Relaxed structures: P6/mmm CoSn(10-10) on Pnma Co2Si(101)

4 cells of CoSn(10-10) on 3 of Co2Si(101), with [0001] along [10-1]; the film is strained by +4.9% and +1.5% in the plane and −2.0% along its normal. The learned potential PET-MAD placed the film on the substrate, for up to three pairs of terminations. DFT then relaxed up to 6 Å on each side of the interface, with the rest of the substrate held and the rest of the film rigid, and the same atoms of each slab alone.

The strained slab of P6/mmm CoSn(10-10) alone (36 Co and 36 Sn atoms), relaxed in r2SCAN+rVV10:
72
Lattice="0 8.4718 0 -10.9778 0 0 0 0 25.6" pbc="T T F"
Co -10.136 1.882 6.98
Sn -7.393 1.876 6.978
Co -4.647 1.882 6.98
Sn -1.904 1.876 6.978
Co -10.136 6.118 6.98
Sn -7.393 6.112 6.978
Co -4.647 6.118 6.98
Sn -1.904 6.112 6.978
Sn -10.137 4 8.295
Sn -4.648 4 8.295
Sn -10.137 8.236 8.295
Sn -4.648 8.236 8.295
Co -8.795 1.883 9.142
Co -5.989 1.883 9.142
Co -3.307 1.883 9.142
Co -0.5 1.883 9.142
Co -8.795 6.119 9.142
Co -5.989 6.119 9.142
Co -3.307 6.119 9.142
Co -0.5 6.119 9.142
Sn -7.392 4.001 9.796
Sn -1.903 4.001 9.796
Sn -7.392 8.237 9.796
Sn -1.903 8.237 9.796
Sn -10.136 1.884 11.348
Co -7.391 1.884 11.314
Sn -4.647 1.884 11.348
Co -1.902 1.884 11.314
Sn -10.136 6.12 11.348
Co -7.391 6.119 11.314
Sn -4.647 6.12 11.348
Co -1.902 6.119 11.314
Sn -7.387 4.002 12.825
Sn -1.899 4.002 12.825
Sn -7.387 8.238 12.825
Sn -1.899 8.238 12.825
Co -8.763 1.886 13.534
Co -6.018 1.885 13.537
Co -3.274 1.886 13.534
Co -0.529 1.885 13.537
Co -8.763 6.122 13.534
Co -6.018 6.121 13.537
Co -3.274 6.122 13.534
Co -0.529 6.121 13.537
Sn -10.131 4.003 14.29
Sn -4.642 4.003 14.29
Sn -10.131 8.239 14.29
Sn -4.642 8.239 14.29
Sn -7.395 1.878 15.69
Sn -1.906 1.878 15.69
Sn -7.395 6.114 15.69
Sn -1.906 6.114 15.69
Co -10.141 1.886 15.79
Co -4.652 1.886 15.79
Co -10.141 6.122 15.79
Co -4.652 6.122 15.79
Sn -10.135 4.003 17.404
Sn -4.646 4.003 17.404
Sn -10.135 8.239 17.404
Sn -4.646 8.239 17.404
Co -8.685 1.883 17.828
Co -6.102 1.886 17.827
Co -3.197 1.883 17.828
Co -0.613 1.886 17.827
Co -8.685 6.119 17.828
Co -6.102 6.122 17.827
Co -3.197 6.119 17.828
Co -0.613 6.122 17.827
Sn -7.39 4.003 18.641
Sn -1.901 4.003 18.641
Sn -7.39 8.239 18.641
Sn -1.901 8.239 18.641

The interface (108 Co, 36 Si and 36 Sn atoms), relaxed in r2SCAN+rVV10:
180
Lattice="0 8.4718 0 -10.9778 0 0 0 0 38.4" pbc="T T F"
Si -10.063 2.813 7.225
Si -6.404 2.813 7.225
Si -2.745 2.813 7.225
Co -8.233 1.147 7.514
Co -4.574 1.147 7.514
Co -0.915 1.147 7.514
Co -10.059 5.1 7.834
Co -6.399 5.1 7.834
Co -2.74 5.1 7.834
Co -8.233 6.932 7.819
Co -4.574 6.932 7.819
Co -0.915 6.932 7.819
Si -10.062 8.226 7.838
Si -6.403 8.226 7.838
Si -2.744 8.226 7.838
Co -8.234 3.404 8.324
Co -4.575 3.404 8.324
Co -0.915 3.404 8.324
Co -10.062 1.683 9.18
Co -6.403 1.683 9.18
Co -2.744 1.683 9.18
Si -8.232 5.392 9.451
Si -4.572 5.392 9.451
Si -0.913 5.392 9.451
Co -8.232 0.041 9.641
Co -4.573 0.041 9.641
Co -0.914 0.041 9.641
Co -10.063 6.737 9.627
Co -6.404 6.737 9.627
Co -2.745 6.737 9.627
Co -10.061 4.096 9.951
Co -6.402 4.096 9.951
Co -2.743 4.096 9.951
Si -8.232 2.35 10.332
Si -4.573 2.35 10.332
Si -0.914 2.35 10.332
Si -10.062 0.073 11.048
Si -6.403 0.073 11.048
Si -2.744 0.073 11.048
Co -8.233 6.806 11.368
Co -4.573 6.806 11.368
Co -0.914 6.806 11.368
Co -10.063 2.365 11.686
Co -6.404 2.365 11.686
Co -2.745 2.365 11.686
Co -8.232 4.192 11.7
Co -4.573 4.192 11.7
Co -0.914 4.192 11.7
Si -10.062 5.51 11.859
Si -6.403 5.51 11.859
Si -2.744 5.51 11.859
Co -8.233 0.681 12.208
Co -4.574 0.681 12.208
Co -0.915 0.681 12.208
Co -10.07 7.479 13.067
Co -6.404 7.474 13.066
Co -2.738 7.479 13.067
Si -8.241 2.659 13.4
Si -4.566 2.659 13.4
Si -0.915 2.656 13.406
Co -10.08 3.984 13.572
Co -6.404 3.983 13.595
Co -2.728 3.984 13.572
Co -8.269 5.805 13.576
Co -4.538 5.805 13.576
Co -0.915 5.795 13.598
Co -10.063 1.375 13.925
Co -6.404 1.363 13.902
Co -2.744 1.375 13.925
Si -8.242 8.114 14.237
Si -4.566 8.114 14.237
Si -0.915 8.08 14.249
Si -6.404 5.902 14.86
Si -10.089 5.744 15.022
Si -2.719 5.743 15.022
Co -8.29 4.07 15.304
Co -4.519 4.071 15.304
Co -0.915 4.035 15.384
Co -0.915 1.463 15.618
Co -10.066 8.122 15.627
Co -6.404 8.123 15.634
Co -2.742 8.122 15.626
Co -8.241 1.47 15.651
Co -4.568 1.47 15.65
Si -6.404 2.745 15.772
Si -10.056 2.764 15.988
Si -2.752 2.765 15.989
Co -8.255 6.436 16.079
Co -4.553 6.436 16.078
Co -0.915 6.407 16.132
Co -6.404 4.752 16.754
Co -10.153 4.761 17.177
Co -2.655 4.76 17.179
Si -0.916 8.393 17.248
Si -8.162 8.39 17.277
Si -4.647 8.39 17.275
Co -6.404 1.263 17.539
Co -8.066 3.122 17.506
Co -4.743 3.122 17.504
Co -0.915 2.922 17.577
Co -10.034 1.211 17.674
Co -2.776 1.212 17.675
Co -6.404 6.919 17.765
Co -9.977 7.067 17.787
Co -2.833 7.068 17.787
Si -8.182 5.404 18.086
Si -4.628 5.405 18.085
Si -0.916 5.921 18.341
Co -6.404 4.34 19.12
Sn -9.497 3.298 19.482
Sn -3.323 3.299 19.486
Co -0.921 4.071 19.492
Co -0.918 8.075 19.456
Co -6.406 8.371 19.477
Sn -9.245 8.326 19.761
Sn -3.572 8.325 19.761
Sn -6.409 2.099 20.488
Sn -6.409 6.151 20.802
Sn -0.92 1.784 21.01
Sn -0.92 6.085 21.111
Co -7.793 3.995 21.53
Co -5.026 3.995 21.532
Co -10.557 3.92 21.714
Co -2.261 3.921 21.716
Co -7.687 8.269 21.681
Co -5.129 8.268 21.682
Co -10.574 8.208 21.842
Co -2.243 8.208 21.841
Sn -9.097 6.086 22.344
Sn -3.721 6.086 22.344
Sn -9.049 1.872 22.413
Sn -3.77 1.871 22.414
Sn -6.409 3.989 23.809
Co -9.08 3.988 23.859
Co -3.735 3.988 23.86
Sn -0.92 3.963 23.916
Co -9.096 8.204 23.893
Sn -6.409 8.234 23.918
Co -3.719 8.204 23.893
Sn -0.921 8.219 23.984
Sn -9.15 1.86 25.385
Sn -3.661 1.86 25.385
Sn -9.15 6.096 25.385
Sn -3.661 6.096 25.385
Co -10.526 3.979 26.095
Co -7.78 3.979 26.098
Co -5.037 3.979 26.095
Co -2.292 3.979 26.098
Co -10.526 8.215 26.095
Co -7.78 8.214 26.098
Co -5.037 8.215 26.095
Co -2.292 8.214 26.098
Sn -6.405 1.861 26.851
Sn -0.916 1.861 26.851
Sn -6.405 6.096 26.851
Sn -0.916 6.096 26.851
Sn -9.157 3.971 28.25
Sn -3.668 3.971 28.25
Sn -9.157 8.207 28.25
Sn -3.668 8.207 28.25
Co -6.415 3.979 28.35
Co -0.926 3.979 28.35
Co -6.415 8.215 28.35
Co -0.926 8.215 28.35
Sn -6.408 1.861 29.965
Sn -0.919 1.861 29.965
Sn -6.408 6.097 29.965
Sn -0.919 6.097 29.965
Co -10.448 3.976 30.388
Co -7.864 3.979 30.387
Co -4.959 3.976 30.388
Co -2.376 3.979 30.387
Co -10.448 8.212 30.388
Co -7.864 8.215 30.387
Co -4.959 8.212 30.388
Co -2.376 8.215 30.387
Sn -9.153 1.86 31.201
Sn -3.664 1.86 31.201
Sn -9.153 6.096 31.201
Sn -3.664 6.096 31.201

The interface (108 Co, 36 Si and 36 Sn atoms), relaxed in r2SCAN+rVV10:
180
Lattice="0 8.4718 0 -10.9778 0 0 0 0 38.4" pbc="T T F"
Co -8.232 3.285 6.979
Co -4.573 3.285 6.979
Co -0.913 3.285 6.979
Co -10.062 1.684 7.739
Co -6.402 1.684 7.739
Co -2.743 1.684 7.739
Si -8.233 5.34 7.974
Si -4.574 5.34 7.974
Si -0.914 5.34 7.974
Co -8.232 0.065 8.137
Co -4.572 0.065 8.137
Co -0.913 0.065 8.137
Co -10.063 6.662 8.164
Co -6.404 6.662 8.164
Co -2.744 6.662 8.164
Co -10.063 4.033 8.403
Co -6.404 4.033 8.403
Co -2.744 4.033 8.403
Si -8.232 2.279 8.894
Si -4.573 2.279 8.894
Si -0.914 2.279 8.894
Si -10.062 0.059 9.478
Si -6.402 0.059 9.478
Si -2.743 0.059 9.478
Co -8.233 6.818 9.838
Co -4.574 6.818 9.838
Co -0.914 6.818 9.838
Co -10.063 2.379 10.202
Co -6.404 2.379 10.202
Co -2.745 2.379 10.202
Co -8.233 4.197 10.186
Co -4.574 4.197 10.186
Co -0.915 4.197 10.186
Si -10.062 5.517 10.313
Si -6.403 5.517 10.313
Si -2.744 5.517 10.313
Co -8.233 0.678 10.697
Co -4.574 0.678 10.697
Co -0.915 0.678 10.697
Co -10.063 7.486 11.527
Co -6.404 7.486 11.527
Co -2.745 7.486 11.527
Si -8.233 2.653 11.905
Si -4.574 2.653 11.905
Si -0.914 2.653 11.905
Co -10.063 3.987 12.044
Co -6.404 3.987 12.044
Co -2.745 3.987 12.044
Co -8.234 5.813 12.067
Co -4.575 5.813 12.067
Co -0.916 5.813 12.067
Co -10.063 1.349 12.379
Co -6.404 1.349 12.379
Co -2.744 1.349 12.379
Si -8.233 8.101 12.713
Si -4.574 8.101 12.713
Si -0.915 8.101 12.713
Si -10.03 5.798 13.488
Si -6.44 5.799 13.487
Si -2.746 5.806 13.451
Co -8.235 4.083 13.82
Co -4.571 4.093 13.779
Co -0.92 4.093 13.779
Co -8.235 1.478 14.077
Co -4.568 1.457 14.104
Co -0.924 1.457 14.104
Co -10.054 8.084 14.102
Co -6.415 8.084 14.102
Co -2.745 8.108 14.099
Si -10.076 2.793 14.266
Si -6.394 2.794 14.264
Si -2.746 2.786 14.291
Co -4.578 6.433 14.602
Co -0.915 6.433 14.603
Co -8.236 6.369 14.835
Co -10.075 4.719 15.536
Co -6.398 4.719 15.534
Co -2.747 4.755 15.511
Si -8.237 8.463 15.72
Si -4.542 8.446 15.831
Si -0.952 8.445 15.829
Co -10.096 1.272 15.977
Co -6.378 1.272 15.974
Co -2.747 1.286 16.034
Co -8.238 2.971 16.032
Co -4.565 3.102 15.964
Co -0.93 3.102 15.965
Co -2.749 7.087 16.241
Co -10.209 7.07 16.274
Co -6.264 7.069 16.272
Si -4.554 5.419 16.728
Si -0.94 5.42 16.729
Si -8.238 5.038 16.878
Si -10.042 3.098 17.382
Si -6.432 3.098 17.376
Si -2.749 3.172 17.407
Co -8.235 7.122 17.469
Co -8.24 1.224 17.82
Co -4.648 1.582 17.79
Co -0.85 1.581 17.792
Co -4.409 7.427 17.959
Co -1.093 7.43 17.958
Si -10.082 0.03 18.078
Si -6.395 0.036 18.071
Co -10.137 5.334 18.141
Co -6.337 5.333 18.134
Co -2.748 5.436 18.105
Si -2.751 0.528 18.462
Co -8.234 3.546 18.846
Co -2.756 2.693 19.558
Co -8.258 7.528 19.615
Sn -5.345 3.265 19.746
Sn -0.172 3.266 19.746
Co -2.755 7.2 19.804
Sn -5.467 6.794 20.028
Sn -0.054 6.793 20.031
Sn -8.249 1.224 20.682
Sn -8.251 5.169 20.816
Sn -2.761 4.993 21.012
Sn -2.761 0.826 21.3
Co -9.595 3.05 21.834
Co -6.905 3.052 21.833
Co -9.494 7.26 21.939
Co -7.008 7.263 21.935
Co -4.116 2.981 21.951
Co -1.406 2.981 21.952
Co -4.083 7.165 22.04
Co -1.439 7.165 22.043
Sn -10.911 0.868 22.53
Sn -5.591 0.869 22.529
Sn -10.951 5.109 22.654
Sn -5.551 5.11 22.653
Co -10.944 2.972 24.082
Sn -8.251 3 24.085
Co -5.558 2.973 24.081
Sn -2.763 2.986 24.135
Co -10.933 7.243 24.122
Co -5.569 7.243 24.12
Sn -2.764 7.207 24.185
Sn -8.251 7.257 24.158
Sn -5.504 0.874 25.612
Sn -0.015 0.874 25.612
Sn -5.504 5.11 25.612
Sn -0.015 5.11 25.612
Co -9.623 2.993 26.324
Co -6.88 2.994 26.321
Co -4.134 2.993 26.324
Co -1.391 2.994 26.321
Co -9.623 7.229 26.324
Co -6.88 7.23 26.321
Co -4.134 7.229 26.324
Co -1.391 7.23 26.321
Sn -8.247 0.875 27.077
Sn -2.758 0.875 27.077
Sn -8.247 5.111 27.077
Sn -2.758 5.111 27.077
Sn -5.511 2.986 28.477
Sn -0.022 2.986 28.477
Sn -5.511 7.222 28.477
Sn -0.022 7.222 28.477
Co -8.257 2.994 28.577
Co -2.768 2.994 28.577
Co -8.257 7.23 28.577
Co -2.768 7.23 28.577
Sn -8.251 0.875 30.192
Sn -2.762 0.875 30.192
Sn -8.251 5.111 30.192
Sn -2.762 5.111 30.192
Co -9.707 2.994 30.614
Co -6.802 2.991 30.615
Co -4.218 2.994 30.614
Co -1.313 2.991 30.615
Co -9.707 7.23 30.614
Co -6.802 7.226 30.615
Co -4.218 7.23 30.614
Co -1.313 7.226 30.615
Sn -5.506 0.875 31.428
Sn -0.018 0.875 31.428
Sn -5.506 5.111 31.428
Sn -0.018 5.111 31.428
